Relaxed crystal structures

PbTiO3 (P4mm), relaxed in PBEsol:
{"group": "P4mm", "cell": {"a": 3.86, "c": 4.264}, "sites": [["Pb", "1a", 0, 0, 0], ["Ti", "1b", 0.5, 0.5, 0.5402], ["O", "1b", 0.5, 0.5, 0.1272], ["O", "2c", 0.5, 0, 0.629]]}

BaTiO3 (R3m), relaxed in r2SCAN:
{"group": "R3m", "cell": {"a": 6.965, "c": 9.595}, "sites": [["Ba", "3a", 0, 0, 0], ["Ti", "3a", 0, 0, 0.6688], ["O", "9b", 0.132, 0.264, 0.7445]]}

TiPN3 (Cmcm), relaxed in r2SCAN:
{"group": "Cmcm", "cell": {"a": 2.843, "b": 12.112, "c": 5.347}, "sites": [["Ti", "4c", 0, 0.1923, 0.25], ["P", "4c", 0, 0.4283, 0.25], ["N", "4c", 0, 0, 0.25], ["N", "8f", 0, 0.3391, 0.0184]]}

TiPN3 (Cmc21), relaxed in r2SCAN:
{"group": "Cmc2_1", "cell": {"a": 2.872, "b": 16.081, "c": 4.857}, "sites": [["Ti", "4a", 0, 0.3196, 0.181], ["P", "4a", 0, 0.1175, 0.1395], ["N", "4a", 0, 0.2103, -0.0208], ["N", "4a", 0, 0.1292, 0.4689], ["N", "4a", 0, 0.5795, 0.0205]]}

BeTiO3 (Pmc21), relaxed in r2SCAN:
{"group": "Pmc2_1", "cell": {"a": 2.817, "b": 4.65, "c": 8.653}, "sites": [["Ti", "2b", 0.5, 0.1683, 0.322], ["Be", "2a", 0, 0.3647, 0.002], ["O", "2b", 0.5, 0.5422, 0.9609], ["O", "2a", 0, 0.2791, 0.1826], ["O", "2a", 0, 0.0741, 0.8968]]}

MgTiO3 (R3c), relaxed in PBEsol:
{"group": "R3c", "cell": {"a": 5.069, "c": 13.695}, "sites": [["Mg", "6a", 0, 0, 0], ["Ti", "6a", 0, 0, 0.2146], ["O", "18b", 0.0446, 0.3464, 0.2747]]}
